Relaxed structures: P-3m1 CaMg2As2(10-11) on Pm-3m BaSnO3(100)

2 cells of CaMg2As2(10-11) on 4 of BaSnO3(100), with [1-210] along [010]; the film is strained by +2.7% and −4.9% in the plane and +1.2% along its normal. The learned potential PET-MAD placed the film on the substrate, for up to three pairs of terminations. DFT then relaxed up to 6 Å on each side of the interface, with the rest of the substrate held and the rest of the film rigid, and the same atoms of each slab alone.

The interface (24 As, 20 Ba, 12 Ca, 24 Mg, 60 O and 20 Sn atoms), relaxed in r2SCAN+rVV10:
160
Lattice="4.1233 0 0 0 16.4931 0 0 0 51.84" pbc="T T F"
O 2.059 2.06 6.528
O 2.059 6.183 6.528
O 2.059 10.307 6.528
O 2.059 14.43 6.528
Ba 0.001 -0.001 6.652
Ba 0.001 4.122 6.652
Ba 0.001 8.245 6.652
Ba 0.001 12.369 6.652
O 0 2.06 8.588
Sn 2.061 2.059 8.567
O 2.062 4.122 8.589
O 0 6.183 8.588
Sn 2.061 6.183 8.567
O 2.062 8.245 8.589
O 0 10.306 8.588
Sn 2.061 10.306 8.567
O 2.062 12.368 8.589
O 0 14.43 8.588
Sn 2.061 14.429 8.567
O 2.062 16.491 8.589
O 2.061 2.062 10.638
O 2.061 6.185 10.638
O 2.061 10.309 10.638
O 2.061 14.432 10.638
Ba 4.121 4.12 10.667
Ba 4.121 8.244 10.667
Ba 4.121 12.367 10.667
Ba 4.121 16.49 10.667
O 2.062 0 12.701
O 0 2.062 12.701
Sn 2.062 2.062 12.701
O 2.062 4.123 12.701
O 0 6.185 12.701
Sn 2.062 6.185 12.701
O 2.062 8.246 12.701
O 0 10.308 12.701
Sn 2.062 10.308 12.701
O 2.062 12.37 12.701
O 0 14.431 12.701
Sn 2.062 14.431 12.701
Ba 0 0 14.763
O 2.062 2.062 14.763
Ba 0 4.123 14.763
O 2.062 6.185 14.763
Ba 0 8.246 14.763
O 2.062 10.308 14.763
Ba 0 12.37 14.763
O 2.062 14.431 14.763
O 2.062 0 16.825
O 0 2.062 16.825
Sn 2.062 2.062 16.825
O 2.062 4.123 16.825
O 0 6.185 16.825
Sn 2.062 6.185 16.825
O 2.062 8.246 16.825
O 0 10.308 16.825
Sn 2.062 10.308 16.825
O 2.062 12.37 16.825
O 0 14.431 16.825
Sn 2.062 14.431 16.825
Ba 0 0 18.886
O 2.062 2.062 18.886
Ba 0 4.123 18.886
O 2.062 6.185 18.886
Ba 0 8.246 18.886
O 2.062 10.308 18.886
Ba 0 12.37 18.886
O 2.062 14.431 18.886
O 2.067 0.002 20.93
O 0.018 2.049 20.931
O 4.105 6.194 20.924
O 2.057 8.248 20.93
O 4.106 10.295 20.931
O 0.02 14.441 20.924
Sn 2.08 2.045 20.957
O 2.064 4.122 20.958
Sn 2.044 6.202 20.95
Sn 2.045 10.291 20.957
O 2.061 12.369 20.958
Sn 2.081 14.448 20.95
Ba 0.005 4.113 22.871
Ba 4.12 12.36 22.87
Ba 0.059 0.005 23.029
O 2.126 2.001 23.035
O 1.989 6.261 23.01
Ba 4.068 8.252 23.029
O 2.001 10.248 23.035
O 2.138 14.508 23.01
O 4.034 5.928 24.845
O 0.094 14.175 24.843
O 0.079 2.361 24.973
O 4.048 10.608 24.974
Sn 1.972 6.224 25.108
Sn 2.156 14.47 25.108
O 1.849 0.018 25.233
Sn 2.138 2.044 25.165
O 2.084 4.121 25.162
O 2.278 8.265 25.231
Sn 1.99 10.29 25.165
O 2.044 12.368 25.162
Mg 4.007 4.184 26.054
Mg 0.12 12.43 26.052
As 1.131 6.005 27.639
As 3.005 14.252 27.639
Ca 3.153 8.18 27.654
Ca 0.984 16.426 27.656
As 3.013 2.139 27.881
As 1.124 10.386 27.882
Mg 1.079 3.612 28.74
Mg 3.059 11.859 28.74
Mg 1.116 6.512 30.135
Mg 3.024 14.758 30.135
As 3.166 7.875 30.867
As 0.974 16.121 30.867
Ca 3.052 1.811 31.1
Ca 1.088 10.058 31.1
As 1.019 4.029 31.346
As 3.122 12.275 31.346
Mg 3.101 5.412 32.134
Mg 1.04 13.659 32.134
Mg 1.039 0.046 33.435
Mg 3.1 8.293 33.435
As 3.1 1.421 34.203
As 1.039 9.668 34.203
Ca 1.039 3.628 34.46
Ca 3.1 11.875 34.46
As 3.101 5.838 34.723
As 1.04 14.085 34.723
Mg 1.04 7.215 35.492
Mg 3.101 15.461 35.492
Mg 3.1 1.849 36.793
Mg 1.039 10.095 36.793
As 1.039 3.224 37.56
As 3.1 11.47 37.56
Ca 3.1 5.431 37.818
Ca 1.039 13.677 37.818
As 1.04 7.641 38.081
As 3.101 15.887 38.081
Mg 1.04 0.771 38.85
Mg 3.101 9.017 38.85
Mg 1.039 3.651 40.15
Mg 3.1 11.898 40.15
As 3.101 5.034 40.871
As 1.039 13.28 40.871
Ca 1.04 7.235 41.172
Ca 3.101 15.481 41.172
As 1.039 1.222 41.446
As 3.101 9.469 41.446
Mg 3.102 2.627 42.219
Mg 1.04 10.874 42.219
Mg 3.102 5.537 43.437
Mg 1.041 13.784 43.437
As 1.041 6.832 44.329
As 3.102 15.079 44.329
Ca 1.041 0.743 44.457
Ca 3.103 8.989 44.457
As 3.103 2.996 44.825
As 1.041 11.242 44.825
Mg 1.041 4.404 45.33
Mg 3.103 12.65 45.33

The strained slab of P-3m1 CaMg2As2(10-11) alone (24 As, 12 Ca and 24 Mg atoms), relaxed in r2SCAN+rVV10:
60
Lattice="4.1233 0 0 0 16.4931 0 0 0 32" pbc="T T F"
Mg 3.106 4.682 6.819
Mg 1.044 12.928 6.819
As 1.044 6.092 7.302
As 3.106 14.338 7.302
Ca 1.045 0.087 7.709
Ca 3.106 8.333 7.709
As 3.106 2.243 7.795
As 1.044 10.49 7.795
Mg 1.045 3.544 8.68
Mg 3.106 11.792 8.68
Mg 1.045 6.449 9.917
Mg 3.107 14.695 9.917
As 3.107 7.851 10.699
As 1.045 16.098 10.7
Ca 3.107 1.838 10.96
Ca 1.045 10.085 10.96
As 1.046 4.044 11.251
As 3.107 12.291 11.25
Mg 3.108 5.426 11.992
Mg 1.046 13.672 11.992
Mg 1.045 0.06 13.293
Mg 3.107 8.306 13.293
As 3.107 1.435 14.061
As 1.046 9.681 14.061
Ca 1.046 3.641 14.318
Ca 3.107 11.888 14.318
As 3.108 5.852 14.582
As 1.046 14.098 14.582
Mg 1.046 7.228 15.35
Mg 3.108 15.475 15.35
Mg 3.107 1.862 16.651
Mg 1.045 10.109 16.651
As 1.046 3.237 17.419
As 3.107 11.483 17.419
Ca 3.107 5.444 17.676
Ca 1.046 13.69 17.676
As 1.046 7.654 17.939
As 3.108 15.901 17.939
Mg 1.046 0.784 18.708
Mg 3.108 9.03 18.708
Mg 1.045 3.664 20.009
Mg 3.107 11.911 20.009
As 3.107 5.047 20.729
As 1.046 13.293 20.729
Ca 1.046 7.248 21.03
Ca 3.108 15.494 21.03
As 1.046 1.235 21.304
As 3.107 9.482 21.304
Mg 3.108 2.64 22.078
Mg 1.047 10.887 22.078
Mg 3.109 5.55 23.295
Mg 1.047 13.797 23.295
As 1.047 6.845 24.187
As 3.109 15.092 24.187
Ca 1.048 0.756 24.315
Ca 3.109 9.003 24.315
As 3.11 3.009 24.683
As 1.048 11.255 24.683
Mg 1.048 4.417 25.188
Mg 3.109 12.663 25.188

The interface (24 As, 20 Ba, 12 Ca, 24 Mg, 60 O and 20 Sn atoms), relaxed in r2SCAN+rVV10:
160
Lattice="4.1233 0 0 0 16.4931 0 0 0 53.76" pbc="T T F"
O 4.122 2.059 7.344
O 2.064 4.122 7.344
O 4.122 6.182 7.344
O 2.064 8.245 7.344
O 4.122 10.305 7.344
O 2.064 12.368 7.344
O 4.122 14.429 7.344
O 2.064 16.491 7.344
Sn 2.06 2.06 7.363
Sn 2.06 6.184 7.363
Sn 2.06 10.307 7.363
Sn 2.06 14.43 7.363
Ba 4.122 4.12 9.335
Ba 4.122 8.243 9.335
Ba 4.122 12.366 9.335
Ba 4.122 16.49 9.335
O 2.062 2.061 9.389
O 2.062 6.184 9.389
O 2.062 10.307 9.389
O 2.062 14.43 9.389
O 0.001 2.061 11.445
O 2.064 4.122 11.446
O 0.001 6.184 11.445
O 2.064 8.245 11.446
O 0.001 10.308 11.445
O 2.064 12.368 11.446
O 0.001 14.431 11.445
O 2.064 16.491 11.446
Sn 2.062 2.06 11.451
Sn 2.062 6.183 11.451
Sn 2.062 10.306 11.451
Sn 2.062 14.43 11.451
Ba 0 0 13.505
O 2.062 2.062 13.505
Ba 0 4.123 13.505
O 2.062 6.185 13.505
Ba 0 8.246 13.505
O 2.062 10.308 13.505
Ba 0 12.37 13.505
O 2.062 14.431 13.505
O 2.062 0 15.567
O 0 2.062 15.567
Sn 2.062 2.062 15.567
O 2.062 4.123 15.567
O 0 6.185 15.567
Sn 2.062 6.185 15.567
O 2.062 8.246 15.567
O 0 10.308 15.567
Sn 2.062 10.308 15.567
O 2.062 12.37 15.567
O 0 14.431 15.567
Sn 2.062 14.431 15.567
Ba 0 0 17.629
O 2.062 2.062 17.629
Ba 0 4.123 17.629
O 2.062 6.185 17.629
Ba 0 8.246 17.629
O 2.062 10.308 17.629
Ba 0 12.37 17.629
O 2.062 14.431 17.629
O 2.062 0 19.69
O 0 2.062 19.69
Sn 2.062 2.062 19.69
O 2.062 4.123 19.69
O 0 6.185 19.69
Sn 2.062 6.185 19.69
O 2.062 8.246 19.69
O 0 10.308 19.69
Sn 2.062 10.308 19.69
O 2.062 12.37 19.69
O 0 14.431 19.69
Sn 2.062 14.431 19.69
O 2.086 2.082 21.742
Ba 4.116 4.138 21.724
Ba 4.097 8.244 21.712
O 2.038 10.329 21.742
Ba 0.007 12.384 21.724
Ba 0.027 16.491 21.713
O 2.023 6.175 21.754
O 2.101 14.421 21.754
O 2.117 -0.001 23.744
O 0.043 2.099 23.746
O 2.007 8.246 23.744
O 4.081 10.345 23.746
Sn 2.105 2.084 23.793
O 2.033 4.147 23.831
Sn 1.986 6.189 23.833
O 4.045 6.189 23.829
Sn 2.019 10.331 23.793
O 2.091 12.393 23.831
O 0.079 14.436 23.829
Sn 2.139 14.435 23.833
Ba 0.135 0.101 25.633
Ba 3.99 8.347 25.633
O 2.165 2.038 25.829
Ba 4.079 4.052 25.794
O 1.959 10.284 25.829
Ba 0.046 12.299 25.794
O 1.871 6.219 25.912
O 2.254 14.465 25.912
Mg 1.499 6.398 27.832
Mg 2.627 14.645 27.832
As 3.443 7.803 28.76
As 0.683 16.05 28.76
Ca 2.881 1.788 28.997
Ca 1.247 10.035 28.995
As 1.108 4.035 29.078
As 3.02 12.281 29.078
Mg 3.241 5.368 29.985
Mg 0.887 13.614 29.985
Mg 0.971 -0.001 31.295
Mg 3.158 8.246 31.294
As 3.044 1.405 32.037
As 1.084 9.652 32.037
Ca 1.04 3.627 32.269
Ca 3.088 11.873 32.269
As 3.102 5.824 32.577
As 1.027 14.07 32.577
Mg 1.034 7.21 33.325
Mg 3.095 15.456 33.325
Mg 3.094 1.844 34.626
Mg 1.033 10.09 34.626
As 1.033 3.219 35.394
As 3.095 11.465 35.394
Ca 3.095 5.425 35.651
Ca 1.033 13.672 35.651
As 1.034 7.636 35.914
As 3.095 15.882 35.914
Mg 1.034 0.766 36.683
Mg 3.095 9.012 36.683
Mg 1.033 3.646 37.984
Mg 3.094 11.893 37.984
As 3.095 5.021 38.752
As 1.033 13.268 38.752
Ca 1.033 7.228 39.009
Ca 3.095 15.474 39.009
As 1.034 1.192 39.272
As 3.095 9.438 39.272
Mg 3.095 2.568 40.041
Mg 1.034 10.815 40.041
Mg 3.094 5.449 41.341
Mg 1.033 13.695 41.341
As 1.033 6.831 42.062
As 3.095 15.077 42.062
Ca 1.034 0.785 42.363
Ca 3.095 9.032 42.363
As 3.095 3.019 42.637
As 1.033 11.266 42.637
Mg 1.034 4.424 43.41
Mg 3.096 12.671 43.41
Mg 1.035 7.335 44.628
Mg 3.096 15.581 44.628
As 1.035 0.383 45.52
As 3.096 8.63 45.52
Ca 3.097 2.54 45.648
Ca 1.035 10.787 45.648
As 1.036 4.793 46.016
As 3.097 13.039 46.016
Mg 3.097 6.201 46.521
Mg 1.035 14.447 46.521
